Relaxed structures from a DFT study of N on C's site at the Si core of the basal 90° Shockley partial in SiC (P63mc)

They can include metastable forms and reference structures, such as a clean host or a free molecule. Learned potentials proposed many of the starting structures, and made any amorphous part.

The defect in the dipole's cell (C447NSi448, charge +1), relaxed in r2SCAN:
896
Lattice="19.5527 -20.1928 -1.5565 17.7566 20.1928 1.5522 0 0 12.3107" pbc="T T T"
Si 8.975 -2.386 -0.185
C 8.89 -5.504 -0.063
C 17.58 -17.964 -0.014
Si 19.369 -17.343 -0.009
C 19.455 -15.447 -0.01
Si 15.938 -14.796 -0.011
Si 21.242 -14.826 -0.012
C 15.973 -12.904 -0.011
C 21.284 -12.919 -0.012
Si 14.206 -12.275 -0.011
Si 19.511 -12.289 -0.013
Si 24.856 -12.312 -0.022
C 14.209 -10.402 -0.012
C 19.523 -10.396 -0.01
C 24.863 -10.399 -0.013
Si 12.43 -9.79 -0.013
Si 17.742 -9.763 -0.012
Si 23.088 -9.752 -0.013
Si 28.431 -9.759 -0.015
C 12.413 -7.917 -0.019
C 17.721 -7.873 -0.01
C 23.075 -7.846 -0.008
C 28.439 -7.831 -0.008
Si 8.883 -7.353 -0.035
Si 14.17 -7.282 -0.012
Si 19.486 -7.238 -0.012
Si 24.859 -7.194 -0.009
Si 30.235 -7.205 -0.017
C 14.131 -5.406 -0.009
C 19.437 -5.351 -0.008
C 24.829 -5.287 -0.003
C 30.26 -5.288 -0.021
Si 10.644 -4.887 -0.019
Si 5.409 -4.812 -0.021
Si 15.873 -4.747 -0.007
Si 21.201 -4.705 -0.009
Si 32.082 -4.689 -0.011
Si 26.62 -4.616 0.031
C 10.654 -3.056 -0.009
C 5.491 -2.925 -0.019
C 15.775 -2.857 0.001
C 21.087 -2.813 -0.011
C 32.163 -2.783 -0.016
Si 13.988 -2.253 0.003
Si 3.79 -2.238 0.01
Si 19.266 -2.197 -0.005
Si 24.642 -2.115 0.012
Si 30.376 -2.107 -0.029
C 13.785 -0.366 0.027
C 19.056 -0.314 -0.003
C 36.011 -0.303 -0.006
C 26.563 -2.685 0.091
C 4.055 -0.344 0.071
Si 5.932 0.242 0.123
Si 11.991 0.229 0.07
Si 27.169 0.537 0.371
Si 9.406 0.203 1.201
C 8.072 -3.027 1.362
Si 25.078 0.535 1.404
C 8.967 2.096 1.413
C 20.232 -17.978 1.533
C 22.119 -15.46 1.53
C 16.807 -15.431 1.527
Si 23.921 -14.854 1.52
Si 18.583 -14.81 1.526
C 13.327 -12.882 1.528
C 18.626 -12.911 1.527
C 23.954 -12.938 1.52
Si 16.856 -12.282 1.527
Si 22.183 -12.301 1.52
C 11.551 -10.411 1.526
C 16.868 -10.398 1.529
C 22.188 -10.397 1.545
C 27.532 -10.408 1.527
Si 9.773 -9.807 1.523
Si 15.085 -9.775 1.528
Si 20.405 -9.757 1.523
Si 25.758 -9.751 1.522
C 9.766 -7.943 1.511
C 15.065 -7.894 1.526
C 20.391 -7.863 1.528
C 25.758 -7.833 1.531
Si 11.529 -7.325 1.526
Si 16.823 -7.255 1.528
Si 22.162 -7.225 1.526
Si 27.551 -7.186 1.535
C 6.257 -5.455 1.515
C 11.51 -5.464 1.529
C 16.774 -5.372 1.532
C 22.12 -5.335 1.534
C 27.556 -5.269 1.547
Si 8.03 -4.877 1.457
Si 13.241 -4.786 1.529
Si 18.526 -4.725 1.531
Si 23.893 -4.675 1.533
Si 29.386 -4.655 1.533
C 2.889 -2.87 1.541
C 13.168 -2.896 1.541
C 18.413 -2.834 1.535
C 23.775 -2.783 1.536
C 29.454 -2.759 1.533
Si 6.373 -2.358 1.526
Si 11.396 -2.311 1.526
Si 16.61 -2.216 1.541
Si 21.939 -2.174 1.533
Si 33.118 -2.173 1.527
C 21.692 -0.294 1.53
C 33.361 -0.28 1.501
Si 19.893 0.329 1.54
Si 35.162 0.336 1.524
Si 29.926 0.395 1.524
C 14.382 2.178 1.55
C 19.724 2.22 1.542
Si 5.182 2.795 1.544
Si 10.753 2.757 1.515
Si 16.153 2.822 1.545
Si 21.468 2.865 1.54
Si 31.858 2.894 1.544
C 5.248 4.698 1.535
C 10.687 4.661 1.531
C 16.067 4.713 1.542
C 21.396 4.749 1.545
C 31.922 4.78 1.543
Si 7.058 5.306 1.508
Si 12.47 5.316 1.539
Si 17.838 5.356 1.542
Si 28.425 5.458 1.548
C 7.076 7.23 1.527
C 12.442 7.227 1.541
C 17.797 7.251 1.543
C 23.118 7.283 1.547
C 28.427 7.322 1.542
Si 10.655 7.854 1.538
Si 16.012 7.87 1.543
Si 21.341 7.887 1.544
Si 26.651 7.916 1.548
C 10.654 9.773 1.543
C 16.005 9.765 1.544
C 21.329 9.765 1.542
C 26.645 9.776 1.538
Si 14.229 10.403 1.543
Si 19.558 10.396 1.543
Si 24.868 10.383 1.54
C 14.251 12.309 1.546
C 19.572 12.287 1.544
C 24.867 12.251 1.535
Si 16.041 12.93 1.546
Si 21.348 12.899 1.542
C 16.096 14.824 1.549
C 21.39 14.781 1.543
Si 17.892 15.45 1.549
Si 27.662 -2.092 1.607
C 11.156 -0.421 1.592
C 1.345 -0.315 1.551
C 16.392 -0.331 1.558
Si 3.152 0.302 1.568
Si 14.57 0.285 1.582
C 3.353 2.197 1.551
C 30.083 2.288 1.558
C 24.91 2.386 1.552
Si 26.662 2.991 1.602
C 26.665 4.846 1.574
Si 23.146 5.404 1.551
C 18.005 17.347 1.555
Si 16.257 17.994 1.552
C 28.155 -0.24 1.738
C 6.746 -0.521 1.758
C 8.277 -0.526 2.471
Si 8.809 -2.358 2.905
Si 23.095 -9.748 3.047
Si 8.883 -7.34 3.045
C 8.879 -5.48 3.02
Si 10.618 -4.831 3.049
Si 24.683 -2.119 3.044
C 24.41 -0.238 3.001
C 30.82 -0.249 3.015
Si 22.553 0.36 3.049
Si 7.942 2.718 2.971
C 7.953 4.643 3.026
C 17.576 -17.962 3.066
Si 19.366 -17.342 3.069
C 19.454 -15.443 3.067
Si 15.948 -14.783 3.067
Si 21.241 -14.826 3.067
C 15.978 -12.897 3.067
C 21.286 -12.903 3.069
Si 14.207 -12.278 3.068
Si 19.505 -12.293 3.067
Si 24.858 -12.317 3.052
C 14.21 -10.405 3.067
C 19.54 -10.399 3.074
C 24.85 -10.402 3.076
Si 12.432 -9.795 3.064
Si 17.74 -9.764 3.07
Si 28.434 -9.758 3.064
C 12.42 -7.927 3.059
C 17.723 -7.875 3.069
C 23.07 -7.86 3.078
C 28.441 -7.83 3.074
Si 14.172 -7.283 3.063
Si 19.487 -7.24 3.063
Si 24.864 -7.198 3.07
Si 30.237 -7.204 3.075
C 14.134 -5.407 3.064
C 19.437 -5.356 3.073
C 24.829 -5.294 3.07
C 30.262 -5.289 3.084
Si 5.41 -4.818 3.065
Si 15.873 -4.745 3.07
Si 21.198 -4.706 3.069
Si 32.089 -4.696 3.074
Si 26.623 -4.62 3.075
C 5.496 -2.939 3.072
C 10.576 -2.936 3.056
C 15.771 -2.853 3.078
C 21.08 -2.818 3.071
C 32.183 -2.802 3.079
C 26.571 -2.69 3.079
Si 3.785 -2.248 3.08
Si 13.979 -2.247 3.085
Si 19.263 -2.198 3.074
Si 30.413 -2.111 3.07
C 13.7 -0.366 3.14
C 3.973 -0.348 3.11
C 19.046 -0.316 3.073
C 36.001 -0.301 3.075
Si 5.766 0.24 3.146
Si 0.504 0.32 3.093
Si 17.246 0.312 3.085
Si 32.563 0.36 3.052
C 6.068 2.133 3.067
C 11.662 2.12 3.086
C 17.07 2.204 3.082
C 22.354 2.246 3.081
C 32.711 2.256 3.076
C 27.527 2.376 3.149
Si 2.486 2.829 3.093
Si 13.453 2.783 3.089
Si 18.825 2.844 3.079
Si 24.07 2.93 3.101
Si 34.485 2.87 3.076
Si 29.276 2.999 3.093
C 13.376 4.682 3.08
C 18.74 4.73 3.081
C 24.03 4.8 3.101
C 29.3 4.851 3.083
Si 9.76 5.279 3.065
Si 15.157 5.336 3.082
Si 20.5 5.374 3.082
Si 25.782 5.445 3.107
Si 31.069 5.436 3.082
C 9.756 7.209 3.075
C 15.121 7.239 3.082
C 20.462 7.262 3.082
C 25.77 7.311 3.091
Si 7.979 7.862 3.069
Si 13.333 7.861 3.081
Si 18.683 7.879 3.082
Si 23.993 7.904 3.086
Si 29.31 7.918 3.082
C 13.33 9.768 3.083
C 18.671 9.765 3.082
C 23.984 9.77 3.08
Si 11.553 10.42 3.081
Si 16.898 10.399 3.082
Si 22.211 10.391 3.081
C 11.567 12.344 3.085
C 16.918 12.298 3.084
C 22.217 12.271 3.08
Si 18.7 12.918 3.084
Si 23.991 12.868 3.073
Si 13.367 12.952 3.084
C 18.754 14.809 3.087
C 13.411 14.852 3.085
Si 20.539 15.427 3.084
Si 15.223 15.467 3.087
C 15.329 17.366 3.089
Si 18.912 17.979 3.095
Si 11.821 0.22 3.187
Si 27.875 0.564 3.444
Si 8.34 0.213 4.293
C 8.058 -3.006 4.496
Si 29.97 0.54 4.473
C 8.795 2.082 4.503
C 20.231 -17.976 4.607
Si 22.037 -17.363 4.61
C 22.119 -15.46 4.603
C 16.805 -15.434 4.606
Si 23.918 -14.853 4.596
Si 18.581 -14.812 4.607
C 13.324 -12.889 4.607
C 18.623 -12.913 4.606
C 23.946 -12.92 4.597
Si 16.853 -12.283 4.607
Si 22.178 -12.327 4.602
C 11.551 -10.411 4.603
C 16.864 -10.398 4.606
N 22.19 -10.395 4.604
C 27.535 -10.409 4.599
Si 9.773 -9.808 4.598
Si 15.083 -9.774 4.605
Si 20.387 -9.753 4.605
Si 25.766 -9.749 4.603
C 9.767 -7.945 4.584
C 15.064 -7.891 4.604
C 20.405 -7.874 4.607
C 25.761 -7.831 4.608
Si 11.528 -7.322 4.589
Si 16.822 -7.253 4.606
Si 22.169 -7.212 4.607
Si 27.549 -7.176 4.613
C 6.258 -5.462 4.597
C 11.508 -5.458 4.582
C 16.772 -5.371 4.609
C 22.125 -5.327 4.608
C 27.533 -5.245 4.625
Si 8.021 -4.868 4.556
Si 13.247 -4.797 4.603
Si 18.524 -4.725 4.61
Si 23.905 -4.667 4.607
Si 29.341 -4.603 4.609
C 2.892 -2.864 4.621
C 13.182 -2.918 4.613
C 18.412 -2.835 4.613
C 23.809 -2.768 4.599
C 29.336 -2.631 4.605
Si 11.415 -2.364 4.626
Si 6.377 -2.299 4.609
Si 16.61 -2.216 4.617
Si 21.95 -2.171 4.603
Si 33.129 -2.174 4.609
C 1.36 -0.316 4.641
C 16.405 -0.331 4.624
C 21.693 -0.294 4.58
C 33.361 -0.281 4.607
Si 14.595 0.287 4.64
Si 19.891 0.328 4.602
Si 35.159 0.337 4.617
Si 25.118 0.387 4.6
C 3.367 2.191 4.634
C 14.397 2.18 4.623
C 19.719 2.22 4.616
C 24.958 2.284 4.633
C 30.141 2.39 4.621
Si 10.684 2.684 4.599
Si 5.202 2.781 4.628
Si 16.161 2.825 4.621
Si 21.462 2.866 4.617
Si 31.891 2.936 4.618
C 10.654 4.62 4.61
C 5.255 4.693 4.616
C 16.071 4.714 4.619
C 21.393 4.75 4.621
C 26.663 4.833 4.649
C 31.941 4.809 4.619
Si 7.066 5.293 4.588
Si 12.453 5.296 4.616
Si 17.84 5.357 4.62
Si 23.14 5.417 4.627
Si 28.425 5.447 4.631
C 7.077 7.224 4.605
C 12.434 7.216 4.618
C 17.799 7.252 4.62
C 23.114 7.29 4.624
C 28.427 7.316 4.623
Si 10.653 7.855 4.614
Si 16.014 7.871 4.62
Si 21.339 7.891 4.622
Si 26.651 7.914 4.626
C 10.655 9.774 4.619
C 16.006 9.766 4.621
C 21.327 9.767 4.62
C 26.645 9.774 4.616
Si 14.23 10.405 4.621
Si 19.557 10.397 4.621
Si 24.869 10.385 4.617
C 14.25 12.312 4.623
C 19.571 12.287 4.622
C 24.868 12.255 4.612
Si 16.041 12.931 4.623
Si 21.347 12.898 4.62
C 16.095 14.826 4.625
C 21.389 14.78 4.621
Si 17.892 15.451 4.626
C 18.004 17.35 4.632
Si 16.253 17.994 4.63
Si 27.38 -2.064 4.674
C 6.594 -0.402 4.688
Si 3.18 0.296 4.667
Si 26.668 2.973 4.676
C 11.025 -0.534 4.836
C 26.893 -0.234 4.799
C 9.483 -0.554 5.513
Si 8.975 -2.387 5.97
C 17.58 -17.963 6.141
Si 19.37 -17.343 6.147
C 19.457 -15.444 6.145
Si 15.938 -14.796 6.144
Si 21.244 -14.827 6.143
C 15.972 -12.905 6.144
C 21.288 -12.904 6.137
Si 14.204 -12.275 6.144
Si 19.506 -12.293 6.143
Si 24.856 -12.315 6.141
C 14.207 -10.402 6.142
C 19.54 -10.399 6.137
C 24.848 -10.401 6.128
Si 12.429 -9.79 6.141
Si 17.741 -9.762 6.141
Si 28.434 -9.759 6.139
C 12.413 -7.917 6.136
C 17.724 -7.874 6.144
C 23.069 -7.86 6.135
C 28.441 -7.831 6.146
Si 8.883 -7.353 6.12
Si 14.17 -7.282 6.143
Si 24.863 -7.197 6.145
Si 30.237 -7.204 6.139
C 8.89 -5.504 6.092
C 14.131 -5.406 6.146
C 19.439 -5.355 6.145
C 30.26 -5.288 6.134
Si 10.644 -4.887 6.136
Si 5.409 -4.812 6.134
Si 15.873 -4.747 6.149
Si 21.2 -4.704 6.147
Si 32.083 -4.689 6.144
C 10.654 -3.056 6.146
C 5.491 -2.925 6.136
C 21.086 -2.813 6.144
C 32.163 -2.783 6.139
Si 19.265 -2.196 6.15
Si 30.376 -2.107 6.127
C 24.233 -0.263 6.104
C 36.012 -0.302 6.15
C 30.642 -0.216 6.079
Si 22.489 0.351 6.129
Si 32.497 0.371 6.125
C 11.688 2.122 6.142
Si 7.954 2.722 6.09
C 7.957 4.647 6.125
Si 9.761 5.282 6.144
Si 7.98 7.863 6.146
Si 23.095 -9.747 6.162
Si 19.488 -7.24 6.151
C 24.826 -5.291 6.152
Si 26.62 -4.618 6.187
C 15.774 -2.857 6.156
C 26.562 -2.686 6.247
Si 13.988 -2.253 6.158
Si 3.79 -2.239 6.166
Si 24.642 -2.115 6.167
C 13.785 -0.366 6.182
C 4.055 -0.344 6.226
C 19.056 -0.313 6.152
Si 11.991 0.229 6.226
Si 0.499 0.321 6.167
Si 17.241 0.312 6.166
C 6.098 2.142 6.183
C 17.067 2.203 6.162
C 22.345 2.245 6.152
C 32.699 2.257 6.155
C 27.514 2.353 6.227
Si 13.465 2.795 6.153
Si 18.825 2.841 6.159
Si 24.065 2.934 6.155
Si 29.268 2.947 6.176
Si 34.481 2.866 6.158
C 13.381 4.689 6.155
C 18.74 4.729 6.159
C 24.027 4.802 6.159
C 29.293 4.82 6.169
Si 15.16 5.339 6.156
Si 20.5 5.373 6.161
Si 25.782 5.442 6.181
Si 31.062 5.424 6.16
C 9.757 7.212 6.152
C 15.123 7.24 6.158
C 20.463 7.262 6.161
C 25.769 7.31 6.167
Si 13.334 7.86 6.156
Si 18.683 7.878 6.16
Si 23.993 7.903 6.163
Si 29.31 7.92 6.16
C 13.332 9.766 6.158
C 18.671 9.765 6.16
C 23.984 9.77 6.157
Si 11.556 10.415 6.159
Si 16.898 10.399 6.16
Si 22.211 10.39 6.158
C 11.574 12.332 6.163
C 16.918 12.298 6.162
C 22.217 12.27 6.158
Si 13.37 12.949 6.164
Si 18.7 12.919 6.161
Si 23.991 12.865 6.153
C 13.417 14.848 6.167
C 18.754 14.81 6.164
Si 20.54 15.43 6.163
Si 15.226 15.466 6.166
C 15.335 17.365 6.169
Si 18.914 17.979 6.175
Si 5.933 0.242 6.278
Si 27.169 0.537 6.526
Si 9.407 0.203 7.356
C 8.072 -3.027 7.518
Si 8.03 -4.877 7.612
Si 25.078 0.535 7.559
C 8.967 2.096 7.568
C 20.232 -17.978 7.688
C 22.119 -15.46 7.683
C 16.807 -15.431 7.682
Si 23.921 -14.854 7.678
Si 18.583 -14.81 7.683
C 13.327 -12.882 7.683
C 18.626 -12.911 7.681
C 23.954 -12.938 7.677
Si 16.856 -12.282 7.681
Si 22.183 -12.301 7.686
C 11.551 -10.411 7.681
C 16.868 -10.398 7.679
C 22.188 -10.397 7.664
C 27.532 -10.408 7.674
Si 9.773 -9.807 7.679
Si 15.085 -9.775 7.681
Si 20.405 -9.757 7.688
Si 25.758 -9.751 7.683
C 9.766 -7.943 7.666
C 15.065 -7.894 7.68
C 20.391 -7.863 7.686
C 25.759 -7.833 7.683
Si 11.529 -7.325 7.681
Si 16.823 -7.255 7.685
Si 22.162 -7.225 7.688
Si 27.551 -7.186 7.69
C 6.257 -5.456 7.671
C 11.51 -5.464 7.684
C 16.774 -5.372 7.686
C 22.12 -5.335 7.684
C 27.556 -5.269 7.702
Si 13.241 -4.786 7.684
Si 18.526 -4.725 7.687
Si 23.893 -4.675 7.69
Si 29.386 -4.655 7.688
C 2.889 -2.87 7.697
C 13.168 -2.896 7.697
C 18.413 -2.834 7.689
C 23.775 -2.783 7.691
C 29.454 -2.759 7.688
Si 6.373 -2.358 7.681
Si 11.396 -2.311 7.681
Si 16.61 -2.216 7.696
Si 21.939 -2.174 7.688
Si 33.118 -2.173 7.682
C 11.156 -0.421 7.747
C 1.345 -0.315 7.706
C 16.392 -0.331 7.713
C 21.692 -0.294 7.685
C 33.361 -0.28 7.656
Si 3.152 0.301 7.723
Si 14.57 0.285 7.738
Si 19.893 0.329 7.695
Si 35.162 0.336 7.68
Si 29.926 0.395 7.679
C 3.353 2.197 7.706
C 14.382 2.178 7.705
C 19.724 2.22 7.697
C 30.083 2.288 7.714
C 24.91 2.385 7.707
Si 5.182 2.795 7.699
Si 10.753 2.757 7.67
Si 16.154 2.822 7.701
Si 21.468 2.865 7.695
Si 31.857 2.893 7.699
C 5.247 4.703 7.689
C 10.687 4.661 7.686
C 16.067 4.713 7.697
C 21.396 4.749 7.7
C 26.665 4.846 7.729
C 31.922 4.78 7.698
Si 7.058 5.306 7.663
Si 12.47 5.316 7.694
Si 17.838 5.356 7.698
Si 23.146 5.404 7.706
Si 28.425 5.458 7.703
C 7.074 7.232 7.681
C 12.442 7.227 7.696
C 17.797 7.251 7.698
C 23.118 7.283 7.702
C 28.427 7.322 7.698
Si 10.655 7.854 7.693
Si 16.013 7.87 7.698
Si 21.341 7.887 7.7
Si 26.65 7.915 7.703
C 10.655 9.773 7.696
C 16.006 9.765 7.699
C 21.329 9.765 7.698
C 26.645 9.776 7.694
Si 14.229 10.403 7.699
Si 19.558 10.396 7.699
Si 24.867 10.383 7.695
C 14.251 12.309 7.702
C 19.572 12.287 7.7
C 24.867 12.251 7.69
Si 16.041 12.93 7.702
Si 21.348 12.899 7.697
C 16.096 14.825 7.704
C 21.39 14.781 7.698
Si 17.892 15.45 7.705
C 18.005 17.347 7.71
Si 16.257 17.994 7.707
Si 27.662 -2.092 7.763
Si 26.662 2.991 7.757
C 6.746 -0.522 7.913
C 28.155 -0.24 7.893
C 8.277 -0.526 8.626
Si 8.809 -2.358 9.061
Si 7.942 2.718 9.126
C 17.575 -17.963 9.221
Si 19.366 -17.342 9.225
C 19.453 -15.446 9.222
Si 15.949 -14.782 9.222
Si 21.24 -14.824 9.222
C 15.98 -12.897 9.222
C 21.283 -12.918 9.219
Si 14.208 -12.277 9.223
Si 19.51 -12.288 9.222
Si 24.858 -12.314 9.215
C 14.211 -10.404 9.221
C 19.522 -10.396 9.221
C 24.864 -10.4 9.217
Si 12.433 -9.795 9.219
Si 17.741 -9.765 9.223
Si 23.089 -9.753 9.222
Si 28.431 -9.759 9.219
C 12.42 -7.927 9.214
C 17.72 -7.874 9.223
C 23.075 -7.846 9.221
C 28.439 -7.831 9.229
Si 8.883 -7.34 9.201
Si 14.173 -7.283 9.218
Si 19.485 -7.238 9.226
Si 24.859 -7.196 9.224
Si 30.235 -7.205 9.231
C 8.879 -5.48 9.175
C 14.134 -5.407 9.219
C 19.435 -5.353 9.226
C 24.831 -5.29 9.224
C 30.262 -5.289 9.239
Si 5.41 -4.818 9.22
Si 10.618 -4.831 9.204
Si 15.873 -4.745 9.226
Si 21.199 -4.707 9.226
Si 32.089 -4.696 9.23
Si 26.623 -4.619 9.231
C 5.496 -2.939 9.228
C 10.576 -2.937 9.211
C 15.771 -2.853 9.233
C 21.081 -2.818 9.225
C 32.183 -2.802 9.234
C 26.572 -2.689 9.234
Si 3.785 -2.248 9.236
Si 13.979 -2.247 9.24
Si 19.263 -2.198 9.229
Si 24.683 -2.119 9.2
Si 30.413 -2.111 9.225
C 19.046 -0.316 9.228
C 36.001 -0.301 9.23
C 24.41 -0.238 9.156
C 30.82 -0.249 9.17
Si 0.504 0.32 9.249
Si 17.246 0.312 9.241
Si 22.553 0.36 9.204
Si 32.563 0.36 9.207
C 6.068 2.133 9.222
C 11.662 2.12 9.241
C 17.07 2.204 9.237
C 22.354 2.246 9.236
C 32.711 2.256 9.232
Si 2.486 2.829 9.248
Si 13.453 2.783 9.245
Si 18.825 2.844 9.234
Si 34.485 2.87 9.232
Si 29.276 2.999 9.248
C 7.953 4.643 9.181
C 13.376 4.682 9.236
C 18.74 4.73 9.236
C 29.3 4.851 9.238
Si 9.76 5.279 9.22
Si 15.157 5.336 9.237
Si 20.5 5.374 9.238
Si 31.069 5.436 9.237
C 9.756 7.209 9.229
C 15.121 7.239 9.237
C 20.462 7.262 9.238
C 25.77 7.311 9.246
Si 7.979 7.862 9.225
Si 13.333 7.861 9.237
Si 18.683 7.878 9.237
Si 23.993 7.904 9.241
Si 29.31 7.918 9.237
C 13.33 9.768 9.238
C 18.671 9.765 9.237
C 23.984 9.77 9.235
Si 11.553 10.42 9.236
Si 16.898 10.399 9.238
Si 22.211 10.391 9.236
C 11.567 12.344 9.24
C 16.918 12.298 9.24
C 22.217 12.271 9.235
Si 18.7 12.918 9.239
Si 23.991 12.868 9.229
Si 13.367 12.952 9.239
C 18.754 14.809 9.242
C 13.411 14.852 9.241
Si 20.539 15.427 9.24
Si 15.223 15.467 9.242
C 15.329 17.366 9.244
Si 18.912 17.979 9.25
C 13.7 -0.366 9.295
C 3.973 -0.348 9.265
Si 5.766 0.24 9.301
Si 11.821 0.22 9.342
C 27.527 2.377 9.304
Si 24.07 2.929 9.257
C 24.03 4.8 9.256
Si 25.782 5.445 9.262
Si 27.875 0.565 9.599
Si 8.34 0.213 10.448
Si 29.97 0.54 10.628
C 9.767 -7.945 10.739
Si 11.529 -7.323 10.744
C 11.508 -5.458 10.737
Si 8.021 -4.868 10.711
C 8.058 -3.006 10.651
C 21.693 -0.295 10.735
C 8.795 2.082 10.658
Si 7.065 5.293 10.743
C 20.23 -17.977 10.762
Si 22.036 -17.36 10.766
C 22.119 -15.462 10.759
C 16.805 -15.434 10.761
Si 23.92 -14.851 10.752
Si 18.582 -14.811 10.762
C 13.325 -12.889 10.762
C 18.625 -12.912 10.761
C 23.953 -12.938 10.752
Si 16.856 -12.281 10.762
Si 22.18 -12.297 10.757
C 11.553 -10.41 10.758
C 16.863 -10.397 10.762
C 22.19 -10.395 10.76
C 27.535 -10.41 10.755
Si 9.774 -9.808 10.754
Si 15.084 -9.774 10.76
Si 20.408 -9.758 10.761
Si 25.762 -9.752 10.758
C 15.063 -7.891 10.759
C 20.393 -7.86 10.762
C 25.759 -7.83 10.763
Si 16.821 -7.254 10.762
Si 22.168 -7.22 10.762
Si 27.545 -7.176 10.768
C 6.258 -5.462 10.752
C 16.772 -5.371 10.764
C 22.126 -5.327 10.764
C 27.534 -5.244 10.781
Si 13.248 -4.798 10.759
Si 18.525 -4.724 10.765
Si 23.904 -4.667 10.762
Si 29.34 -4.603 10.765
C 2.892 -2.864 10.776
C 13.183 -2.918 10.768
C 18.412 -2.834 10.768
C 23.81 -2.767 10.754
C 29.337 -2.63 10.761
Si 11.415 -2.364 10.781
Si 6.377 -2.299 10.764
Si 16.611 -2.216 10.772
Si 21.95 -2.172 10.758
Si 33.128 -2.174 10.764
Si 27.381 -2.063 10.829
C 6.594 -0.402 10.843
C 1.36 -0.316 10.796
C 16.405 -0.331 10.779
C 33.361 -0.282 10.762
Si 3.179 0.297 10.822
Si 14.595 0.287 10.795
Si 19.891 0.328 10.757
Si 35.159 0.336 10.773
Si 25.118 0.387 10.755
C 3.367 2.191 10.789
C 14.397 2.18 10.778
C 19.719 2.219 10.772
C 24.958 2.284 10.788
C 30.141 2.391 10.777
Si 10.684 2.684 10.754
Si 5.202 2.78 10.783
Si 16.161 2.825 10.776
Si 21.462 2.865 10.772
Si 31.891 2.936 10.773
Si 26.668 2.973 10.831
C 10.654 4.62 10.765
C 5.256 4.688 10.77
C 16.071 4.714 10.775
C 21.393 4.75 10.776
C 26.663 4.833 10.805
C 31.941 4.809 10.774
Si 12.453 5.296 10.771
Si 17.84 5.357 10.775
Si 23.14 5.416 10.782
Si 28.425 5.447 10.787
C 7.079 7.223 10.759
C 12.434 7.216 10.773
C 17.798 7.252 10.776
C 23.114 7.29 10.78
C 28.427 7.316 10.779
Si 10.652 7.855 10.769
Si 16.014 7.871 10.775
Si 21.339 7.891 10.777
Si 26.651 7.914 10.782
C 10.653 9.773 10.773
C 16.006 9.766 10.776
C 21.327 9.767 10.775
C 26.645 9.774 10.771
Si 14.229 10.405 10.776
Si 19.557 10.397 10.776
Si 24.869 10.385 10.772
C 14.25 12.312 10.778
C 19.571 12.287 10.777
C 24.868 12.255 10.767
Si 16.041 12.931 10.779
Si 21.347 12.898 10.775
C 16.095 14.826 10.781
C 21.389 14.78 10.777
Si 17.892 15.451 10.781
C 18.004 17.35 10.787
Si 16.253 17.994 10.785
C 11.025 -0.534 10.991
C 26.893 -0.233 10.954
C 9.483 -0.554 11.668
C 30.642 -0.216 12.235
Si 7.953 2.722 12.246
C 24.233 -0.263 12.259
Si 0.499 0.321 12.323
Si 17.241 0.311 12.321
Si 22.489 0.351 12.285
Si 32.496 0.371 12.28
C 6.098 2.141 12.339
C 11.688 2.122 12.297
C 17.067 2.203 12.318
C 22.345 2.245 12.307
C 32.699 2.257 12.311
Si 13.465 2.795 12.308
Si 18.825 2.841 12.314
Si 24.065 2.934 12.31
Si 29.268 2.947 12.331
Si 34.48 2.867 12.313
C 7.957 4.646 12.281
C 13.381 4.689 12.311
C 18.74 4.729 12.315
C 24.028 4.802 12.314
C 29.294 4.82 12.324
Si 9.76 5.282 12.3
Si 15.16 5.339 12.312
Si 20.5 5.373 12.316
Si 25.782 5.442 12.336
Si 31.063 5.425 12.315
C 9.757 7.211 12.307
C 15.122 7.241 12.313
C 20.463 7.262 12.316
C 25.77 7.309 12.323
Si 7.979 7.862 12.302
Si 13.334 7.86 12.311
Si 18.683 7.878 12.315
Si 23.993 7.903 12.318
Si 29.31 7.92 12.315
C 13.331 9.766 12.313
C 18.671 9.765 12.315
C 23.984 9.77 12.312
Si 11.553 10.415 12.314
Si 16.898 10.399 12.316
Si 22.211 10.39 12.314
C 11.572 12.332 12.318
C 16.918 12.298 12.317
C 22.217 12.27 12.313
Si 13.369 12.949 12.319
Si 18.7 12.919 12.317
Si 23.991 12.866 12.308
C 13.417 14.848 12.323
C 18.754 14.81 12.319
Si 20.54 15.43 12.318
Si 15.226 15.466 12.321
C 15.335 17.365 12.324
Si 18.913 17.979 12.33
C 27.515 2.353 12.383
